Relaxed structures: Gd3Si5 on CdSe(000-1)

The contact is strained to fit the semiconductor's face, in one or more orientations, and the learned potential PET-MAD chose the terminations. DFT then relaxed each cell, with the semiconductor's middle held.

A periodic cell with two interfaces (Cd48Gd37Se57Si45), relaxed in r2SCAN:
187
Lattice="8.6923 7.5277 0 -10.8653 3.7639 0 -4.013 -2.583 41.0999" pbc="T T T"
Cd -2.173 1.255 1.332
Cd -8.692 5.019 1.332
Cd -4.346 5.019 1.332
Cd 0 5.019 1.332
Cd 4.346 5.019 1.332
Cd -2.173 8.782 1.332
Cd 2.173 8.782 1.332
Se -10.865 3.764 2.212
Se -6.519 3.764 2.212
Se -2.173 3.764 2.212
Se 2.173 3.764 2.212
Se -4.346 7.528 2.212
Se 0 7.528 2.212
Se 4.346 7.528 2.212
Cd -10.865 3.764 4.877
Cd -6.519 3.764 4.877
Cd -2.173 3.764 4.877
Cd 2.173 3.764 4.877
Cd -4.346 7.528 4.877
Cd 0 7.528 4.877
Cd 4.346 7.528 4.877
Se -2.173 1.255 5.757
Se -8.692 5.019 5.757
Se -4.346 5.019 5.757
Se 0 5.019 5.757
Se 4.346 5.018 5.757
Se -2.173 8.782 5.757
Se 2.173 8.782 5.757
Cd -2.099 1.186 8.367
Cd -8.552 4.946 8.425
Cd -4.337 4.93 8.351
Cd 4.288 4.977 8.41
Cd -2.191 8.773 8.416
Cd 2.194 8.814 8.353
Cd -0.007 5.009 8.462
Se -10.758 3.771 9.278
Se -4.386 7.442 9.278
Se 0.023 7.632 9.333
Se -2.204 3.683 9.371
Se 2.158 3.711 9.355
Se 4.307 7.541 9.421
Se -6.369 3.67 9.569
Gd -4.162 2.43 11.218
Cd -0.743 1.46 11.468
Cd 0.095 9.032 11.603
Cd -4.622 6.52 11.726
Cd 2.457 4.199 12.004
Cd 3.646 6.626 12.19
Cd -2.69 0.291 12.879
Se -3.292 4.497 12.999
Se -6.899 5.829 12.996
Se -9.84 3.31 13.098
Se -6.211 1.958 13.15
Se -0.385 6.953 13.175
Se 0.316 3.257 13.267
Se -4.051 8.546 13.294
Gd -8.463 1.58 15.039
Gd -1.922 2.836 15.021
Gd -5.449 4.221 14.973
Gd -9.007 5.291 14.981
Gd 1.051 5.444 15.02
Gd -2.523 6.617 14.979
Gd -6.262 7.892 15
Gd -4.724 0.357 15.131
Gd -11.883 2.938 15.163
Si -0.897 4.674 17.048
Si -4.649 6.536 17.039
Si -2.56 0.806 17.118
Si -0.264 1.529 17.078
Si -4.343 2.421 17.076
Si -9.77 3.303 17.127
Si -7.381 3.434 17.058
Si 2.168 3.623 17.061
Si -3.291 4.559 17.053
Si -6.915 5.786 17.07
Si 3.21 5.793 17.056
Si 5.582 6.003 17.089
Si -0.402 7.027 17.093
Si 1.859 7.767 17.092
Si -2.125 8.664 17.097
Gd -4.663 0.272 19.171
Gd -8.469 1.596 19.19
Gd -1.961 2.864 19.174
Gd -11.945 2.99 19.181
Gd -5.421 4.251 19.172
Gd -8.991 5.295 19.181
Gd 1.091 5.473 19.177
Gd -2.484 6.533 19.171
Gd -6.309 7.873 19.165
Si -2.557 0.78 21.297
Si -0.289 1.507 21.267
Si -4.306 2.399 21.262
Si -9.807 3.297 21.312
Si -7.435 3.479 21.306
Si 2.211 3.648 21.264
Si -3.287 4.557 21.309
Si -0.915 4.724 21.309
Si -6.896 5.802 21.296
Si 3.236 5.802 21.297
Si 5.607 5.981 21.302
Si -4.628 6.538 21.262
Si -0.388 7.05 21.297
Si 1.881 7.761 21.274
Si -2.146 8.664 21.252
Gd -4.742 0.373 23.388
Gd -8.416 1.568 23.378
Gd -1.909 2.82 23.393
Gd -11.926 2.914 23.377
Gd -5.406 4.17 23.387
Gd -9.09 5.396 23.377
Gd 1.127 5.427 23.381
Gd -2.565 6.641 23.381
Gd -6.246 7.831 23.38
Si -2.653 0.505 25.499
Si -10.532 1.202 25.453
Si -0.376 1.208 25.466
Si -6.391 2.251 25.468
Si -4.018 2.456 25.527
Si -9.489 3.366 25.536
Si 0.127 3.558 25.491
Si 2.501 3.71 25.515
Si -2.989 4.61 25.498
Si -7.052 5.489 25.525
Si 3.573 5.84 25.52
Si -4.755 6.214 25.472
Si -0.478 6.761 25.544
Si 1.793 7.451 25.472
Si -4.224 8.529 25.5
Gd -4.81 0.378 27.535
Gd -1.801 2.807 27.525
Gd -5.43 4.182 27.529
Gd -8.377 1.57 27.607
Gd -11.935 2.867 27.604
Gd -2.595 6.684 27.615
Gd 1.156 5.414 27.689
Gd -9.172 5.452 27.697
Gd -6.193 7.778 27.688
Se -3.343 -1.272 29.259
Se -10.533 1.205 29.346
Se -7.574 3.722 29.265
Se -1.134 4.895 29.262
Se -6.828 0.077 29.415
Se -0.561 1.196 29.412
Se -4.657 6.064 29.417
Se 2.506 3.705 29.529
Cd 0.36 4.883 31.582
Cd -8.317 5.003 31.593
Cd 4.609 4.959 31.582
Cd -6.266 1.11 31.89
Cd -1.737 1.151 31.883
Cd -4.038 5.052 31.886
Cd -10.535 1.181 32
Se -4.014 2.438 32.541
Se -12.767 2.411 32.717
Se -8.356 2.503 32.718
Se 0.42 2.452 32.709
Se 2.472 6.12 32.709
Se -1.786 6.163 32.718
Se -6.241 6.275 32.709
Cd -12.705 2.435 35.343
Cd -8.359 2.435 35.343
Cd -4.013 2.435 35.343
Cd 0.333 2.435 35.343
Cd -6.186 6.199 35.343
Cd -1.84 6.199 35.343
Cd 2.506 6.199 35.343
Se -10.532 1.181 36.223
Se -6.186 1.181 36.223
Se -1.84 1.181 36.223
Se -8.359 4.945 36.223
Se -4.013 4.945 36.223
Se 0.333 4.945 36.223
Se 4.679 4.945 36.223
Cd -10.532 1.181 38.888
Cd -6.186 1.181 38.888
Cd -1.84 1.181 38.888
Cd -8.359 4.945 38.888
Cd -4.013 4.945 38.888
Cd 0.333 4.945 38.888
Cd 4.679 4.945 38.888
Se -6.186 -1.328 39.768
Se -12.705 2.435 39.768
Se -8.359 2.435 39.768
Se -4.013 2.435 39.768
Se 0.333 2.435 39.768
Se -6.186 6.199 39.768
Se -1.84 6.199 39.768
